Relaxed structures: P63/mmc Ti2AlC(0001) on P-3m1 CaZn2P2(0001)

7 cells of Ti2AlC(0001) on 4 of CaZn2P2(0001), with [1-540] along [11-20]; the film is strained by −0.8% and −0.8% in the plane and +0.5% along its normal. The learned potential PET-MAD placed the film on the substrate, for up to three pairs of terminations. DFT then relaxed up to 6 Å on each side of the interface, with the rest of the substrate held and the rest of the film rigid, and the same atoms of each slab alone.

The interface (14 Al, 14 C, 16 Ca, 32 P, 28 Ti and 32 Zn atoms), relaxed in r2SCAN+rVV10:
136
Lattice="8.0074 0 0 -4.0037 6.9347 0 0 0 51.84" pbc="T T F"
Zn 2 1.157 6.708
Zn 6.004 1.157 6.708
Zn -0.002 4.624 6.708
Zn 4.002 4.624 6.708
P -0.003 2.312 7.064
P 4.001 2.312 7.064
P -2.005 5.779 7.064
P 1.999 5.779 7.064
Ca 4.003 0 8.977
Ca 8.007 0 8.977
Ca 2.001 3.467 8.977
Ca 6.005 3.467 8.977
P 2.002 1.155 10.747
P 6.005 1.155 10.747
P 0 4.622 10.747
P 4.003 4.622 10.747
Zn 0 2.312 11.444
Zn 4.004 2.312 11.444
Zn -2.002 5.779 11.444
Zn 2.002 5.779 11.444
Zn 2.002 1.156 13.252
Zn 6.006 1.156 13.252
Zn 0 4.623 13.252
Zn 4.004 4.623 13.252
P 0 2.312 13.956
P 4.004 2.312 13.956
P -2.002 5.779 13.956
P 2.002 5.779 13.956
Ca 0 0 15.743
Ca 4.004 0 15.743
Ca -2.002 3.467 15.743
Ca 2.002 3.467 15.743
P 2.002 1.156 17.529
P 6.006 1.156 17.529
P 0 4.623 17.529
P 4.004 4.623 17.529
Zn 0 2.312 18.234
Zn 4.004 2.312 18.234
Zn -2.002 5.779 18.234
Zn 2.002 5.779 18.234
Zn 2.002 1.156 20.042
Zn 6.006 1.156 20.042
Zn 0 4.623 20.042
Zn 4.004 4.623 20.042
P 0 2.312 20.746
P 4.004 2.312 20.746
P -2.002 5.779 20.746
P 2.002 5.779 20.746
Ca 0 0 22.533
Ca 4.004 0 22.533
Ca -2.002 3.467 22.533
Ca 2.002 3.467 22.533
P 2.002 1.156 24.32
P 6.006 1.156 24.32
P 0 4.623 24.32
P 4.004 4.623 24.32
Zn 0 2.312 25.024
Zn 4.004 2.312 25.024
Zn -2.002 5.779 25.024
Zn 2.002 5.779 25.024
Zn 2.002 1.156 26.832
Zn 6.006 1.156 26.832
Zn 0 4.623 26.832
Zn 4.004 4.623 26.832
P 0.004 2.287 27.541
P 4.008 2.311 27.501
P -2.019 5.786 27.544
P 2.024 5.789 27.539
Ca 3.995 0.064 29.235
Ca 2.06 3.443 29.242
Ca 5.957 3.426 29.25
Ca -4.001 6.933 29.515
P 0.003 4.635 30.537
P 2.031 0.982 31.541
P 6.103 1.276 31.516
Zn 3.986 2.288 31.549
P 3.844 4.615 31.547
Zn 0.283 2.696 31.708
Zn -1.824 5.369 31.713
Zn 1.563 5.83 31.699
Ti 4.622 0.642 33.745
Ti 2.284 2.625 33.749
Ti 5.162 3.67 33.746
Ti 0.015 4.62 33.707
Ti -0.571 1.638 33.846
Ti 2.898 5.609 33.845
Ti -2.269 6.636 33.865
C 4.021 2.31 34.896
C -1.127 3.303 34.908
C 1.734 4.292 34.907
C -0.552 6.272 34.912
C 6.294 0.32 34.953
C 1.156 1.343 34.96
C 4.612 5.277 34.955
Ti 2.901 1.001 36.08
Ti 5.716 1.99 36.081
Ti 0.589 2.988 36.088
Ti 3.451 3.942 36.076
Ti -1.678 4.944 36.089
Ti 1.152 5.934 36.087
Ti -3.989 6.932 36.114
Al 4.595 0.674 38.364
Al -0.553 1.665 38.364
Al 2.307 2.656 38.364
Al 5.167 3.646 38.364
Al 0.019 4.637 38.364
Al 2.879 5.628 38.364
Al -2.269 6.618 38.364
Ti 0.02 0.011 40.619
Ti 2.88 1.002 40.619
Ti 5.739 1.993 40.619
Ti 0.592 2.983 40.619
Ti 3.452 3.974 40.619
Ti -1.696 4.965 40.619
Ti 1.164 5.955 40.619
C 6.311 0.341 41.772
C 1.164 1.331 41.772
C 4.024 2.322 41.772
C -1.124 3.313 41.772
C 1.736 4.303 41.772
C 4.596 5.294 41.772
C -0.552 6.285 41.772
Ti 4.596 0.671 42.941
Ti -0.552 1.662 42.941
Ti 2.308 2.652 42.941
Ti 5.168 3.643 42.941
Ti 0.02 4.634 42.941
Ti 2.88 5.624 42.941
Ti -2.268 6.615 42.941
Al 0.026 0.009 45.184
Al 2.886 1 45.184
Al 5.746 1.991 45.184
Al 0.598 2.981 45.184
Al 3.458 3.972 45.184
Al -1.69 4.963 45.184
Al 1.17 5.953 45.184

The strained slab of P63/mmc Ti2AlC(0001) alone (14 Al, 14 C and 28 Ti atoms), relaxed in r2SCAN+rVV10:
56
Lattice="8.0074 0 0 -4.0037 6.9347 0 0 0 25.6" pbc="T T F"
Ti 4.591 0.645 7.096
Ti -0.557 1.636 7.096
Ti 2.303 2.627 7.096
Ti 5.163 3.618 7.096
Ti 0.015 4.608 7.096
Ti 2.875 5.599 7.096
Ti -2.273 6.59 7.096
C 6.308 0.319 8.227
C 1.16 1.309 8.227
C 4.02 2.3 8.227
C -1.128 3.291 8.227
C 1.732 4.281 8.227
C 4.592 5.272 8.227
C -0.556 6.263 8.227
Ti 2.875 0.981 9.403
Ti 5.734 1.972 9.403
Ti 0.587 2.962 9.403
Ti 3.447 3.953 9.403
Ti -1.701 4.944 9.403
Ti 1.159 5.934 9.403
Ti -3.989 6.925 9.403
Al 4.594 0.663 11.682
Al -0.553 1.654 11.682
Al 2.306 2.644 11.682
Al 5.166 3.635 11.682
Al 0.019 4.626 11.682
Al 2.878 5.616 11.682
Al -2.269 6.607 11.682
Ti 0.019 0 13.937
Ti 2.879 0.991 13.937
Ti 5.739 1.981 13.937
Ti 0.591 2.972 13.937
Ti 3.451 3.963 13.937
Ti -1.697 4.953 13.937
Ti 1.163 5.944 13.937
C 6.311 0.329 15.09
C 1.163 1.32 15.09
C 4.023 2.311 15.09
C -1.125 3.301 15.09
C 1.735 4.292 15.09
C 4.595 5.283 15.09
C -0.553 6.273 15.09
Ti 4.595 0.66 16.259
Ti -0.553 1.65 16.259
Ti 2.307 2.641 16.259
Ti 5.167 3.632 16.259
Ti 0.019 4.622 16.259
Ti 2.879 5.613 16.259
Ti -2.269 6.604 16.259
Al 2.885 0.989 18.502
Al 5.745 1.979 18.502
Al 0.597 2.97 18.502
Al 3.457 3.961 18.502
Al -1.69 4.952 18.502
Al 1.169 5.942 18.502
Al -3.978 6.933 18.502
